Relaxed structures from a DFT study of the reaction Ge-S + HF → Ge-F + H-S of one molecule with one Ge-S bond in amorphous GeS2

They can include metastable forms, forms that only their symmetry keeps from distorting, and reference structures, such as a clean host or a free molecule. Many lattices were held, and may come from another functional. Learned potentials proposed many of the starting structures, and made any amorphous part.

A cell of the film with the gas or its products, at a minimum along the reaction's path (1 F, 34 Ge, 1 H and 68 S atoms), relaxed in r2SCAN+rVV10:
104
Lattice="13.929 0.1517 0.3745 0.147 13.489 0.2666 0.3714 0.2651 14.7419" pbc="T T T"
Ge 6.362 1.28 0.484
Ge 8.826 6.43 0.56
S 1.341 10.829 0.685
S 3.174 2.862 0.897
S 12.07 2.149 1.153
S 4.766 5.82 1.55
S 10.111 7.981 1.558
Ge 2.733 6.707 1.653
S 13.203 8.497 2.295
S 8.393 5.213 2.398
Ge 1.105 9.503 2.436
S 1.25 0.923 2.561
S 6.119 1.813 2.65
S 1.388 5.268 2.711
Ge 12.974 1.167 2.96
S 11.917 5.172 3.001
S 3.02 8.482 2.95
Ge 10.091 6.437 3.178
S 7.09 8.697 3.225
S 12.034 12.686 3.257
Ge 13.504 6.634 3.466
S 8.135 12.268 3.846
S 4.826 11.725 3.909
Ge 6.249 13.448 4.111
S 0.956 10.636 4.348
Ge 6.743 10.608 4.31
S 3.46 3.07 4.401
S 6.114 7.316 4.409
Ge 1.674 1.781 4.58
Ge 12.784 11.432 4.926
S 12.378 1.829 5.034
S 11.021 10.089 4.974
S 9.732 6.964 5.329
S 13.833 3.177 5.543
S 13.541 7.218 5.633
S 6.008 0.852 5.912
Ge 11.553 8.127 5.893
S 2.317 13.406 5.948
F 10.466 13.129 6.236
S 5.726 4.67 6.276
Ge 3.657 3.849 6.477
Ge 6.201 8.131 6.52
S 7.145 10.12 6.46
S 2.063 5.415 6.647
Ge 3.996 0.483 6.813
H 10.088 12.6 6.932
S 4.052 8.62 6.964
S 13.294 11.52 7.314
S 9.433 3.847 7.934
Ge 3.02 6.949 7.968
S 3.496 2.287 8.06
S 7.374 7.098 8.138
S 11.508 8.215 8.133
S 4.533 12.069 8.144
Ge 6.094 5.292 8.382
Ge 11.723 10.363 8.521
S 9.747 11.333 8.644
S 1.341 8.026 9.01
S 7.98 0.517 9.149
S 11.746 0.769 9.159
S 12.62 4.396 9.337
S 4.209 5.797 9.437
Ge 8.342 2.665 9.491
Ge 13.417 12.689 9.457
S 1.389 13.412 9.749
Ge 10.474 4.501 9.804
Ge 3.017 11.808 9.761
S 6.435 3.714 9.915
Ge 10.06 13.074 10.13
Ge 2.45 9.461 10.33
S 1.624 4.576 10.394
S 12.877 10.749 10.406
S 9.665 6.454 10.484
S 4.474 8.683 10.719
S 9.74 2.901 11.198
Ge 13.437 4.604 11.413
S 7.395 10.004 11.458
S 4.235 12.302 11.61
S 3.653 2.222 12.015
Ge 5.244 10.326 11.997
S 13.012 6.667 12.153
S 1.309 9.88 12.23
S 10.299 12.601 12.22
Ge 2.635 4.179 12.32
S 12.8 2.676 12.404
Ge 10.8 6.77 12.381
S 4.282 5.59 12.791
S 10.578 8.944 12.804
Ge 8.064 12.808 13.173
Ge 8.429 9.377 13.372
S 1.079 4.429 13.931
S 10.314 5.303 13.984
Ge 2.623 9.591 14.023
S 1.367 0.626 14.083
Ge 3.441 1.516 14.104
S 4.835 9.912 14.146
S 6.845 3.561 14.218
S 7.462 7.517 14.184
Ge 14.009 2.604 14.291
S 2.072 7.494 14.497
S 8.67 0.736 14.699
Ge 4.925 4.552 14.67
S 8.43 11.035 14.757
S 5.219 13.587 14.859

A cell of the film after the reaction (1 F, 34 Ge, 1 H and 68 S atoms), relaxed in r2SCAN+rVV10:
104
Lattice="13.929 0.1517 0.3745 0.147 13.489 0.2666 0.3714 0.2651 14.7419" pbc="T T T"
Ge 6.268 1.288 0.528
Ge 8.81 6.423 0.591
S 1.518 10.898 0.765
S 3.064 2.873 0.906
S 11.979 2.344 0.953
S 4.722 5.808 1.623
S 10.047 8.023 1.583
Ge 2.71 6.738 1.735
S 13.166 8.587 2.162
S 8.354 5.245 2.448
Ge 1.067 9.534 2.439
S 1.017 0.856 2.531
S 11.895 12.701 2.581
Ge 12.748 1.206 2.709
S 5.997 1.848 2.689
S 1.273 5.303 2.654
S 11.853 5.258 2.973
S 2.906 8.47 3.118
Ge 10.029 6.503 3.223
S 7.132 8.816 3.309
Ge 13.429 6.736 3.372
S 4.796 11.743 4.002
S 8.087 12.405 4.069
S 0.67 10.783 4.242
Ge 6.144 13.522 4.206
Ge 12.499 11.523 4.336
S 3.128 3.067 4.396
S 6.03 7.449 4.386
Ge 6.737 10.686 4.454
Ge 1.352 1.743 4.552
S 11.955 2.017 4.663
S 10.838 10.154 4.853
S 13.492 3.195 5.323
S 9.739 7.005 5.39
S 13.523 7.392 5.514
F 12.437 12.697 5.684
Ge 11.531 8.268 5.849
S 5.774 1 5.957
S 2.083 13.415 5.972
S 5.466 4.7 6.161
Ge 3.408 3.862 6.455
Ge 6.145 8.125 6.545
S 7.1 10.113 6.59
S 1.883 5.478 6.73
Ge 3.766 0.531 6.821
S 4.001 8.602 7.021
H 13.187 12.117 7.018
S 9.428 3.897 7.859
S 13.776 11.233 7.885
Ge 2.973 6.936 8.038
S 3.217 2.321 8.059
S 7.339 6.961 8.052
S 11.634 8.166 8.116
S 4.364 12.092 8.084
Ge 6 5.194 8.265
S 9.95 11.258 8.661
S 8.14 0.457 8.938
Ge 11.845 10.219 8.859
S 11.92 0.587 9.218
S 1.356 8.036 9.16
S 12.577 4.45 9.252
Ge 8.361 2.613 9.351
S 4.218 5.77 9.453
S 6.34 3.485 9.655
Ge 10.434 4.531 9.755
Ge 3.08 11.799 9.877
Ge 13.528 12.48 9.863
Ge 10.135 13.025 10.117
S 1.432 13.328 10.154
S 1.621 4.589 10.339
Ge 2.524 9.459 10.438
S 9.629 6.473 10.494
S 4.531 8.636 10.806
S 12.811 10.589 10.853
S 9.687 2.903 11.108
Ge 13.421 4.626 11.314
S 7.488 9.96 11.473
S 4.456 12.299 11.588
S 3.639 2.24 12.013
Ge 5.354 10.295 12.029
S 12.983 6.658 12.125
S 12.797 2.681 12.246
Ge 2.618 4.203 12.282
S 1.414 9.945 12.335
S 10.263 12.695 12.252
Ge 10.776 6.742 12.394
S 4.257 5.605 12.814
S 10.594 8.9 12.891
Ge 8.021 12.799 13.2
Ge 8.449 9.356 13.42
S 1.046 4.451 13.859
S 1.287 0.65 14.023
S 10.296 5.289 14.012
Ge 3.366 1.539 14.099
Ge 2.751 9.644 14.1
Ge 13.96 2.641 14.153
S 7.447 7.508 14.217
S 4.96 9.951 14.195
S 6.765 3.57 14.272
S 2.143 7.564 14.551
Ge 4.844 4.566 14.716
S 8.574 0.725 14.759
S 8.449 11.04 14.778
S 5.128 13.604 14.889

A cell of the film after the gas was taken out (34 Ge and 68 S atoms), relaxed in r2SCAN+rVV10:
102
Lattice="13.929 0.1517 0.3745 0.147 13.489 0.2666 0.3714 0.2651 14.7419" pbc="T T T"
Ge 6.368 1.282 0.481
Ge 8.832 6.438 0.557
S 1.333 10.822 0.672
S 3.174 2.863 0.895
S 12.069 2.14 1.157
S 4.772 5.817 1.544
S 10.125 7.983 1.556
Ge 2.739 6.702 1.652
S 13.216 8.492 2.295
S 8.404 5.215 2.392
Ge 1.118 9.498 2.425
S 1.244 0.912 2.573
S 6.127 1.823 2.648
S 1.4 5.269 2.727
S 3.037 8.485 2.935
Ge 12.973 1.168 2.963
S 11.931 5.171 2.994
Ge 10.103 6.435 3.171
S 7.125 8.718 3.237
S 12.004 12.7 3.305
Ge 13.513 6.633 3.473
S 4.851 11.732 3.9
S 8.157 12.292 3.881
Ge 6.258 13.464 4.116
S 0.982 10.643 4.331
Ge 6.766 10.622 4.332
S 3.453 3.055 4.406
S 6.131 7.333 4.401
Ge 1.671 1.763 4.597
S 11.037 10.072 4.932
Ge 12.807 11.402 4.917
S 12.368 1.837 5.031
S 9.738 6.953 5.323
S 13.832 3.163 5.57
S 13.542 7.218 5.639
S 6.008 0.861 5.918
Ge 11.55 8.124 5.894
S 2.325 13.39 5.958
S 5.726 4.668 6.278
Ge 3.66 3.84 6.479
Ge 6.2 8.133 6.519
S 7.144 10.123 6.48
S 2.061 5.402 6.642
Ge 4.002 0.475 6.824
S 4.046 8.61 6.948
S 13.256 11.526 7.289
S 9.419 3.851 7.944
Ge 3.015 6.944 7.958
S 3.5 2.281 8.067
S 7.368 7.1 8.139
S 11.489 8.229 8.127
S 4.541 12.063 8.157
Ge 6.09 5.294 8.385
Ge 11.674 10.384 8.521
S 9.716 11.334 8.646
S 1.336 8.024 8.996
S 11.738 0.77 9.143
S 7.967 0.528 9.155
S 12.612 4.397 9.34
S 4.2 5.796 9.432
Ge 13.412 12.697 9.446
Ge 8.332 2.668 9.508
S 1.389 13.414 9.731
Ge 10.467 4.507 9.809
Ge 3.011 11.802 9.763
S 6.43 3.729 9.93
Ge 10.048 13.058 10.108
Ge 2.445 9.453 10.324
S 1.617 4.569 10.397
S 12.884 10.754 10.38
S 9.667 6.467 10.481
S 4.472 8.683 10.71
S 9.739 2.911 11.208
Ge 13.429 4.598 11.415
S 7.389 10.01 11.46
S 4.217 12.295 11.619
S 3.645 2.218 12.016
Ge 5.238 10.322 11.998
S 13.012 6.663 12.156
S 1.3 9.858 12.224
S 10.304 12.625 12.21
Ge 2.628 4.174 12.323
S 12.799 2.666 12.407
Ge 10.8 6.779 12.378
S 4.276 5.587 12.787
S 10.579 8.953 12.803
Ge 8.074 12.818 13.163
Ge 8.43 9.389 13.373
S 1.076 4.421 13.94
S 10.309 5.309 13.976
Ge 2.617 9.578 14.016
S 1.369 0.62 14.092
Ge 3.443 1.513 14.107
S 4.827 9.901 14.144
S 6.846 3.56 14.208
S 7.465 7.531 14.193
Ge 14.01 2.595 14.292
S 2.069 7.483 14.501
S 8.678 0.744 14.701
Ge 4.928 4.55 14.664
S 8.439 11.05 14.753
S 5.223 13.587 14.862

A cell of the film after the gas was taken out (34 Ge and 68 S atoms), relaxed in r2SCAN+rVV10:
102
Lattice="13.929 0.1517 0.3745 0.147 13.489 0.2666 0.3714 0.2651 14.7419" pbc="T T T"
Ge 6.242 1.323 0.532
Ge 8.897 6.519 0.592
S 1.745 10.992 0.636
S 3.038 2.914 0.936
S 12.051 2.203 1.175
S 4.753 5.839 1.609
S 10.106 8.142 1.623
Ge 2.789 6.817 1.817
S 12.071 12.301 2.237
S 13.353 8.906 2.286
S 1.204 0.668 2.444
S 8.456 5.31 2.437
Ge 1.48 9.793 2.444
Ge 12.915 0.748 2.639
S 5.974 1.857 2.701
S 1.359 5.481 2.889
S 11.979 5.44 2.966
S 3.174 8.577 3.137
Ge 10.079 6.599 3.237
S 7.143 8.784 3.274
Ge 13.5 6.9 3.546
Ge 12.659 10.732 3.692
S 4.832 11.728 3.957
S 8.112 12.381 4.021
S 0.727 10.91 4.208
Ge 6.175 13.511 4.188
S 3.018 2.987 4.375
S 6.071 7.397 4.36
Ge 6.764 10.662 4.416
Ge 1.42 1.449 4.537
S 12.139 1.02 4.731
S 10.951 10.324 5.015
S 13.364 2.512 5.435
S 9.738 7.007 5.402
S 13.5 7.586 5.641
S 5.847 0.972 5.952
Ge 11.437 8.335 5.961
S 2.274 13.183 5.967
S 5.397 4.672 6.124
Ge 3.347 3.811 6.424
Ge 6.115 8.109 6.515
S 7.097 10.087 6.557
S 1.815 5.42 6.714
Ge 3.862 0.473 6.845
S 3.954 8.562 6.919
S 13.369 11.54 7.577
S 9.368 3.936 7.944
S 3.18 2.27 8.014
Ge 2.914 6.916 7.976
S 7.284 6.931 8.023
Ge 5.926 5.176 8.235
S 11.424 8.282 8.173
S 4.556 12.164 8.28
Ge 11.827 10.396 8.752
S 9.808 11.255 8.857
S 1.303 8.057 9.049
S 8.078 0.496 9.076
S 11.842 0.717 9.333
S 12.493 4.461 9.338
Ge 8.299 2.644 9.433
S 4.143 5.768 9.412
Ge 13.48 12.552 9.592
S 6.254 3.496 9.653
Ge 10.351 4.588 9.842
Ge 3.023 11.844 9.873
S 1.398 13.384 9.971
Ge 10.122 13.065 10.188
Ge 2.486 9.474 10.32
S 1.551 4.565 10.384
S 9.586 6.559 10.551
S 4.533 8.688 10.605
S 12.844 10.716 10.731
S 9.567 3.007 11.219
Ge 13.355 4.661 11.384
S 7.472 10.002 11.449
S 4.257 12.223 11.742
Ge 5.319 10.259 11.959
S 3.662 2.331 12.063
S 12.999 6.748 12.096
Ge 2.55 4.244 12.33
S 1.373 9.768 12.277
S 10.25 12.755 12.341
S 12.66 2.768 12.387
Ge 10.802 6.861 12.397
S 4.129 5.717 12.872
S 10.606 9.018 12.897
Ge 8.018 12.871 13.193
Ge 8.448 9.437 13.409
S 1.27 0.683 13.95
S 0.986 4.477 13.931
S 10.413 5.4 14.046
Ge 2.757 9.577 14.003
Ge 3.341 1.58 14.12
S 4.966 9.65 14.079
Ge 13.902 2.662 14.238
S 7.519 7.545 14.22
S 6.715 3.607 14.257
Ge 4.798 4.601 14.705
S 8.553 0.788 14.771
S 1.978 7.621 14.768
S 8.364 11.088 14.793
S 5.094 13.636 14.907

A cell of the film with the gas or its products, at a minimum along the reaction's path (1 F, 34 Ge, 1 H and 68 S atoms), relaxed in r2SCAN+rVV10:
104
Lattice="14.2272 -0.506 -0.2694 -0.4962 14.2241 -0.0402 -0.2698 -0.0432 13.937" pbc="T T T"
Ge 9.999 1.548 0.138
Ge 12.728 3.386 0.12
Ge 2.518 8.89 0.288
Ge 6.968 1.317 0.356
F 0.832 11.339 0.614
S 13.522 1.394 0.727
S 8.598 10.035 0.714
S 4.857 1.369 0.951
S -0.07 5.446 1.075
S 8.694 6.258 1.122
S 11.679 12.412 1.225
S 10.889 3.419 1.348
S 11.824 8.712 1.36
Ge 11.035 6.129 1.509
S 5.766 8.013 1.54
H 0.555 11.322 1.544
S 5.584 11.747 1.697
S 8.469 0.981 1.866
Ge 7.982 8.172 1.862
S 5.439 4.822 2.003
Ge 13.609 13.185 2.342
S 2.701 9.422 2.447
Ge 4.885 9.772 2.53
Ge 11.985 10.658 2.51
Ge 4.605 2.861 2.594
S 2.395 2.524 2.704
S -0.154 11.485 3.428
S 2.116 6.121 3.671
S 11.425 6.192 3.817
Ge 5.981 12.128 3.836
S 13.689 3.234 3.961
S 8.32 8.391 4.046
Ge 6.237 4.793 4.111
S 8.143 12.567 4.051
S 12.248 -0.098 4.151
Ge 1.681 4.001 4.204
S 8.425 4.595 4.402
S 10.776 10.531 4.392
S 4.637 13.746 4.549
S 5.574 2.718 4.582
Ge 9.461 6.569 4.667
S 5.384 10.147 4.669
Ge 13.262 1.566 5.367
S 5.443 6.448 5.385
Ge 11.468 12.315 5.495
Ge 3.259 6.058 5.588
S 8.284 1.185 6.094
S 2.625 4.003 6.229
Ge 8.121 13.202 6.168
S 0.841 1.212 6.642
S 11.556 2.274 6.592
S 13.358 11.871 6.581
Ge 4.783 13.333 6.727
S 9.499 7.357 6.794
S 13.031 5.803 6.916
S 2.528 7.687 6.934
S 2.884 12.247 7.062
S 10.04 12.695 7.17
S 6.57 12.121 7.334
S 7.013 3.956 7.637
S 13.545 13.646 7.576
Ge 7.189 1.761 7.925
Ge 12.423 3.88 7.883
Ge 11.213 6.577 7.969
S 5.121 0.908 8.05
S 5.782 8.236 8.272
Ge 3.809 7.363 8.724
S 10.699 4.663 9.051
S -0.159 3.324 9.225
S 3.849 5.18 9.156
S 12.018 8.209 9.311
Ge 2.739 12.152 9.278
S 8.612 9.225 9.435
S 0.827 11.004 9.358
Ge 5.956 4.547 9.514
S 8.492 1.274 9.703
Ge 6.94 7.942 10.142
S 4.7 11.431 10.093
S 2.754 -0.135 10.303
S 2.692 8.308 10.396
S 7.41 5.805 10.655
Ge 10.374 8.76 10.713
S 5.249 2.813 10.752
S 13.479 -0.119 11.205
S 0.017 6.287 11.235
Ge 7.072 1.695 11.341
Ge -0.298 4.116 11.274
Ge 4.173 9.662 11.328
S 0.325 11.171 11.335
Ge 0.623 13.37 11.606
S 11.908 3.245 11.909
S 6.047 8.717 12.017
S 10.928 10.503 12.022
S 1.372 3.214 12.432
S 9.842 7.348 12.364
S 6.569 -0.117 12.515
S 7.805 2.948 13.102
Ge 0.269 1.411 13.175
S 3.342 10.499 13.202
Ge 0.591 6.598 13.35
Ge 10.127 9.188 13.639
S 0.1 8.719 13.689
S 1.191 14.03 13.677
S 2.786 6.713 13.775

A cell of the film with the gas or its products, at a minimum along the reaction's path (1 F, 34 Ge, 1 H and 68 S atoms), relaxed in r2SCAN+rVV10:
104
Lattice="14.2272 -0.506 -0.2694 -0.4962 14.2241 -0.0402 -0.2698 -0.0432 13.937" pbc="T T T"
H 13.175 11.516 -0.032
Ge 10.042 1.53 0.144
Ge 12.805 3.328 0.165
Ge 2.559 8.897 0.291
Ge 7.008 1.305 0.363
S 8.6 10.031 0.749
S 13.615 1.343 0.783
S 4.9 1.373 0.965
S -0.024 5.426 1.115
S 8.707 6.251 1.138
S 11.803 12.383 1.226
S 11.843 8.699 1.32
S 10.953 3.371 1.374
Ge 11.057 6.102 1.499
S 5.773 8.018 1.57
S 5.623 11.762 1.687
S 8.51 0.974 1.873
Ge 7.994 8.161 1.889
S 5.49 4.827 2.018
S 2.71 9.506 2.426
Ge 4.903 9.799 2.534
Ge 12.064 10.605 2.53
Ge 4.651 2.868 2.607
S 2.441 2.532 2.707
Ge -0.443 13.574 2.679
S -0.095 11.403 3.449
S 2.155 6.126 3.691
S 11.463 6.197 3.805
Ge 6.011 12.155 3.826
S 13.732 3.227 3.98
S 8.171 12.595 4.046
S 12.308 -0.109 4.134
Ge 6.272 4.803 4.133
S 8.335 8.369 4.074
Ge 1.723 4.001 4.212
S 8.458 4.586 4.426
S 10.778 10.544 4.358
S 4.673 13.779 4.53
S 5.608 2.73 4.601
Ge 9.504 6.556 4.674
S 5.41 10.179 4.669
Ge 13.31 1.542 5.37
S 5.47 6.457 5.406
Ge 11.498 12.314 5.477
Ge 3.287 6.052 5.613
S 8.317 1.22 6.102
S 2.66 3.991 6.24
Ge 8.152 13.234 6.161
S 11.608 2.243 6.608
S 13.372 11.845 6.579
S 0.879 1.178 6.654
Ge 4.814 13.366 6.709
S 9.552 7.328 6.805
S 13.073 5.766 6.955
S 2.53 7.667 6.962
S 2.915 12.282 7.024
S 10.068 12.699 7.152
S 6.597 12.153 7.323
S 13.559 13.618 7.577
S 7.019 3.985 7.676
Ge 7.207 1.786 7.929
Ge 12.466 3.838 7.917
S 5.14 0.931 8.04
Ge 11.248 6.534 7.998
S 5.766 8.193 8.302
Ge 3.79 7.338 8.763
S 10.733 4.617 9.076
S 3.827 5.154 9.201
S 0.881 10.97 9.248
Ge 2.765 12.149 9.236
S -0.117 3.28 9.261
S 12.029 8.169 9.352
S 8.606 9.156 9.403
Ge 5.941 4.537 9.556
S 8.509 1.272 9.7
S 4.724 11.425 10.054
Ge 6.928 7.923 10.171
S 2.246 14.052 10.262
S 2.695 8.302 10.44
S 7.362 5.793 10.735
Ge 10.35 8.73 10.709
S 5.258 2.784 10.779
S 0.283 11.096 11.202
S 13.496 -0.193 11.285
Ge 7.098 1.682 11.347
Ge -0.232 4.057 11.32
S 0.097 6.231 11.28
Ge 4.18 9.688 11.32
Ge 0.629 13.274 11.6
S 11.976 3.199 11.955
S 6.061 8.767 12.031
S 10.82 10.512 11.992
S 9.822 7.336 12.376
S 6.606 -0.132 12.524
S 1.438 3.132 12.462
S 7.846 2.932 13.105
Ge 0.344 1.327 13.223
S 3.338 10.53 13.192
Ge 0.641 6.588 13.397
Ge 10.104 9.185 13.638
S 0.138 8.717 13.708
S 1.28 13.928 13.666
S 2.838 6.718 13.821
F -0.581 11.517 13.758

A cell of the film with the gas or its products, at a minimum along the reaction's path (1 F, 34 Ge, 1 H and 68 S atoms), relaxed in r2SCAN+rVV10:
104
Lattice="14.2272 -0.506 -0.2694 -0.4962 14.2241 -0.0402 -0.2698 -0.0432 13.937" pbc="T T T"
Ge 9.929 1.566 0.141
Ge 12.779 3.276 0.208
Ge 2.562 8.899 0.342
Ge 6.889 1.391 0.368
S 8.598 10.044 0.673
F 0.944 11.317 0.74
S 13.545 1.259 0.79
S 4.785 1.447 0.985
S 8.7 6.245 1.104
S 12.449 12.215 1.146
S -0.045 5.379 1.151
S 11.729 8.629 1.349
S 10.908 3.355 1.388
Ge 11.034 6.065 1.492
S 5.824 8.036 1.542
S 5.613 11.796 1.682
Ge 8.041 8.179 1.845
S 8.391 1.06 1.877
Ge 0.588 12.627 1.941
S 5.394 4.885 2.032
S 2.826 9.42 2.496
Ge 4.997 9.806 2.539
Ge 12.136 10.552 2.488
Ge 4.541 2.937 2.637
H 0.158 9.663 2.613
S 2.335 2.599 2.745
S -0.076 10.509 3.638
S 2.084 6.21 3.673
S 11.429 6.159 3.806
Ge 5.987 12.215 3.82
S 12.058 0.118 4.048
S 13.618 3.38 3.954
S 8.39 8.429 4.022
S 8.123 12.723 4.035
Ge 6.205 4.859 4.135
Ge 1.61 4.098 4.221
S 10.723 10.741 4.182
S 8.392 4.636 4.41
S 4.605 13.806 4.517
S 5.521 2.794 4.62
Ge 9.48 6.585 4.664
S 5.481 10.216 4.672
Ge 13.129 1.663 5.289
Ge 11.409 12.527 5.313
S 5.414 6.528 5.393
Ge 3.225 6.148 5.59
S 8.27 1.282 6.117
S 2.563 4.109 6.244
S 13.352 11.962 6.238
Ge 8.117 13.3 6.168
S 0.768 1.335 6.487
S 11.517 2.363 6.646
Ge 4.767 13.407 6.699
S 9.52 7.366 6.792
S 13.057 5.831 6.944
S 2.503 7.785 6.936
S 2.881 12.283 6.993
S 10.048 12.71 7.089
S 6.559 12.211 7.322
S -0.614 14.155 7.648
S 6.977 4.033 7.66
Ge 7.145 1.836 7.933
Ge 12.439 3.921 7.935
S 5.074 0.976 8.025
Ge 11.238 6.611 7.98
S 5.74 8.298 8.284
Ge 3.764 7.428 8.732
S 10.745 4.735 9.133
S 3.793 5.242 9.149
Ge 2.677 12.171 9.198
S -0.143 3.355 9.274
S 12.027 8.266 9.298
S 0.766 11.016 9.256
S 8.603 9.25 9.407
Ge 5.897 4.613 9.527
S 8.431 1.327 9.718
Ge 6.914 8.004 10.143
S 4.619 11.489 10.082
S 2.651 -0.11 10.204
S 2.655 8.346 10.427
S 5.188 2.868 10.749
S 7.331 5.865 10.695
Ge 10.365 8.783 10.685
S 13.424 -0.17 11.232
Ge 7.01 1.757 11.35
Ge -0.291 4.113 11.336
S -0.01 6.295 11.344
Ge 4.133 9.717 11.331
S 0.333 11.126 11.257
Ge 0.574 13.332 11.523
S 11.943 3.171 11.993
S 6.041 8.834 12.006
S 10.942 10.507 12.009
S 9.818 7.356 12.318
S 6.475 -0.044 12.529
S 1.373 3.157 12.468
S 7.756 3.004 13.111
Ge 0.241 1.362 13.188
S 3.32 10.529 13.225
Ge 0.59 6.592 13.454
Ge 10.115 9.186 13.6
S 1.249 13.996 13.582
S 2.8 6.722 13.806
S 0.113 8.716 13.865

A cell of the film after the reaction (1 F, 34 Ge, 1 H and 68 S atoms), relaxed in r2SCAN+rVV10:
104
Lattice="14.2272 -0.506 -0.2694 -0.4962 14.2241 -0.0402 -0.2698 -0.0432 13.937" pbc="T T T"
Ge 9.964 1.556 0.187
Ge 12.779 3.283 0.23
Ge 2.563 8.873 0.323
Ge 6.923 1.384 0.373
S 8.58 10.067 0.68
F 0.952 11.323 0.739
S 13.557 1.273 0.814
S 4.813 1.443 0.972
S 8.715 6.269 1.096
S -0.045 5.391 1.155
S 12.473 12.238 1.156
S 11.734 8.66 1.315
S 10.915 3.368 1.417
Ge 11.047 6.094 1.493
S 5.822 8.032 1.534
S 5.57 11.787 1.692
Ge 8.034 8.193 1.843
S 8.404 1.05 1.902
S 5.406 4.877 2.024
Ge 0.611 12.623 1.954
S 2.812 9.368 2.484
Ge 4.975 9.788 2.541
Ge 12.145 10.565 2.481
Ge 4.564 2.924 2.63
H 0.174 9.687 2.585
S 2.357 2.573 2.741
S -0.074 10.501 3.631
S 2.108 6.179 3.66
S 11.44 6.208 3.805
Ge 5.955 12.194 3.831
S 13.629 3.381 3.954
S 8.377 8.438 4.021
S 8.1 12.671 4.036
S 12.03 0.128 4.059
Ge 6.225 4.851 4.123
Ge 1.625 4.072 4.215
S 10.726 10.743 4.169
S 8.415 4.642 4.394
S 4.595 13.8 4.536
S 5.554 2.781 4.608
Ge 9.482 6.601 4.66
S 5.439 10.195 4.678
Ge 13.108 1.674 5.293
Ge 11.404 12.526 5.311
S 5.43 6.509 5.393
Ge 3.242 6.12 5.581
S 8.269 1.242 6.112
S 2.583 4.08 6.236
S 13.347 11.969 6.238
Ge 8.106 13.26 6.167
S 0.739 1.348 6.503
S 11.49 2.397 6.632
Ge 4.76 13.394 6.717
S 9.51 7.376 6.792
S 2.504 7.755 6.92
S 13.05 5.847 6.957
S 2.868 12.281 7.008
S 10.038 12.672 7.087
S 6.546 12.184 7.331
S 7.001 4.005 7.648
S -0.637 14.159 7.656
Ge 7.161 1.809 7.935
Ge 12.419 3.936 7.938
S 5.086 0.963 8.045
Ge 11.227 6.629 7.987
S 5.733 8.314 8.267
Ge 3.769 7.421 8.717
S 10.734 4.754 9.143
S 3.825 5.237 9.149
Ge 2.662 12.176 9.212
S -0.18 3.345 9.279
S 12.012 8.293 9.298
S 0.745 11.033 9.283
S 8.585 9.289 9.398
Ge 5.933 4.611 9.513
S 8.456 1.313 9.716
Ge 6.914 8.012 10.121
S 4.605 11.494 10.098
S 2.646 -0.097 10.208
S 2.638 8.347 10.396
S 7.383 5.878 10.643
Ge 10.346 8.82 10.676
S 5.229 2.885 10.767
S 13.422 -0.158 11.258
Ge -0.321 4.11 11.339
S -0.052 6.293 11.338
Ge 4.121 9.703 11.319
S 0.333 11.147 11.289
Ge 7.046 1.755 11.356
Ge 0.578 13.354 11.543
S 11.924 3.167 12.018
S 6.02 8.795 11.993
S 10.91 10.549 11.999
S 9.803 7.393 12.31
S 6.509 -0.049 12.531
S 1.359 3.175 12.467
S 7.802 2.99 13.12
Ge 0.244 1.378 13.208
S 3.322 10.507 13.221
Ge 0.578 6.585 13.438
Ge 10.093 9.223 13.592
S 1.261 14.02 13.595
S 2.794 6.698 13.765
S 0.115 8.711 13.849

A cell of the film after the gas was taken out (34 Ge and 68 S atoms), relaxed in r2SCAN+rVV10:
102
Lattice="14.2272 -0.506 -0.2694 -0.4962 14.2241 -0.0402 -0.2698 -0.0432 13.937" pbc="T T T"
Ge 9.947 1.543 0.147
Ge 12.733 3.344 0.167
Ge 6.904 1.339 0.341
Ge 2.55 8.92 0.316
S 8.612 10.018 0.723
S 13.509 1.345 0.793
S 4.792 1.404 0.934
S -0.082 5.436 1.129
S 8.676 6.245 1.14
S 11.724 12.344 1.176
S 10.875 3.384 1.369
S 11.805 8.64 1.368
Ge 11.017 6.095 1.526
S 5.768 8.038 1.556
S 5.646 11.783 1.677
S 8.393 1.003 1.864
Ge 7.989 8.168 1.882
S 5.428 4.843 2.001
S 2.724 9.543 2.441
Ge 4.922 9.824 2.524
Ge 12.035 10.609 2.486
Ge -0.471 13.506 2.45
Ge 4.571 2.892 2.59
S 2.361 2.573 2.71
S -0.088 11.384 3.31
S 2.095 6.172 3.685
S 11.419 6.157 3.833
Ge 6.032 12.174 3.817
S 13.668 3.269 3.99
S 8.187 12.625 4.039
S 12.285 -0.075 4.099
Ge 6.219 4.812 4.113
S 8.333 8.385 4.066
Ge 1.655 4.049 4.214
S 8.403 4.591 4.408
S 10.806 10.541 4.358
S 4.67 13.78 4.524
S 5.542 2.741 4.578
Ge 9.46 6.551 4.686
S 5.435 10.196 4.658
Ge 13.27 1.554 5.356
S 5.435 6.479 5.378
Ge 11.496 12.35 5.43
Ge 3.25 6.098 5.594
S 8.299 1.23 6.097
S 2.611 4.047 6.234
Ge 8.159 13.246 6.16
S 13.382 11.873 6.509
S 0.864 1.222 6.626
S 11.593 2.238 6.642
Ge 4.814 13.371 6.703
S 9.507 7.314 6.821
S 13.048 5.764 6.942
S 2.527 7.736 6.938
S 2.904 12.301 7.028
S 10.082 12.717 7.132
S 6.6 12.161 7.317
S 13.573 13.629 7.537
S 7.012 3.997 7.643
Ge 7.193 1.8 7.922
Ge 12.457 3.844 7.928
S 5.129 0.936 8.037
Ge 11.226 6.532 7.989
S 5.776 8.263 8.285
Ge 3.799 7.395 8.729
S 10.724 4.625 9.088
S 3.83 5.207 9.138
S 0.865 10.971 9.233
Ge 2.74 12.176 9.238
S -0.105 3.317 9.278
S 12.028 8.162 9.334
S 8.624 9.22 9.442
Ge 5.935 4.577 9.512
S 8.481 1.306 9.71
S 4.695 11.465 10.069
Ge 6.932 7.97 10.158
S 2.196 14.082 10.263
S 2.697 8.315 10.429
S 5.223 2.837 10.737
S 7.361 5.83 10.692
Ge 10.377 8.724 10.721
S 13.399 -0.146 11.214
S 0.231 11.126 11.171
Ge 7.044 1.721 11.333
Ge -0.252 4.055 11.349
S 0.081 6.234 11.315
Ge 4.165 9.708 11.318
Ge 0.524 13.313 11.524
S 11.937 3.209 11.95
S 6.05 8.794 12.022
S 10.949 10.455 12.038
S 9.816 7.315 12.365
S 6.513 -0.09 12.498
S 1.38 3.074 12.511
S 7.769 2.964 13.104
Ge 0.208 1.294 13.229
S 3.317 10.546 13.191
Ge 0.582 6.626 13.432
Ge 10.129 9.145 13.649
S 0.119 8.779 13.745
S 1.048 13.793 13.672
S 2.783 6.736 13.849
